Relaxed surfaces of KMgBi (P63/mmc)

Miller indices refer to the conventional cell with roughly a = 5.0 Å, c = 10.3 Å. A slab's termination, or an adsorbate's site, needn't be the most stable one. Unless it was free, the lattice is the bulk crystal's, which may come from another functional.

A (10-12) slab (10 Bi, 10 K and 10 Mg atoms), relaxed in r2SCAN with the first 10 atoms held:
30
Lattice="4.9174 0 0 0 13.5088 0 0 0 29.8839" pbc="T T F"
Bi 2.459 1.629 12.187
Mg 0 8.383 12.187
Bi 0 6.593 14.391
Mg 2.459 13.348 14.391
K 0 2.769 14.942
K 2.459 9.523 14.942
Mg 2.459 5.698 15.493
Bi 0 12.453 15.493
Bi 2.459 3.908 17.697
Mg 0 10.663 17.697
K 2.459 3.545 7.663
Bi 0 0.592 8.166
K 0 10.389 8.539
Bi 0 5.569 9.481
Mg 2.459 0.341 9.555
Mg 2.459 7.125 9.631
Mg 0 2.408 10.561
Bi 2.459 9.632 11.117
K 0 12.285 11.853
K 2.459 5.082 12.13
K 2.459 0.455 17.754
K 0 6.76 18.031
Bi 2.459 9.414 18.767
Mg 0 3.129 19.323
Mg 2.459 5.196 20.329
Mg 2.459 11.921 20.253
Bi 0 13.477 20.403
K 0 8.657 21.345
Bi 0 4.945 21.718
K 2.459 1.992 22.22

A (0001) slab (4 Bi, 4 K and 4 Mg atoms), relaxed in r2SCAN with the first 2 atoms held:
12
Lattice="4.9174 0 0 0 8.5173 0 0 0 26.0454" pbc="T T F"
K 0 0 13.023
K 2.459 4.259 13.023
K 0 8.266 8.152
Bi 2.459 1.387 10.149
Mg 0 2.901 10.138
Mg 2.459 7.041 10.57
Bi 0 5.667 10.652
Bi 2.459 7.108 15.393
Mg 0 5.735 15.475
Mg 2.459 1.358 15.908
Bi 0 2.871 15.897
K 2.459 4.51 17.893
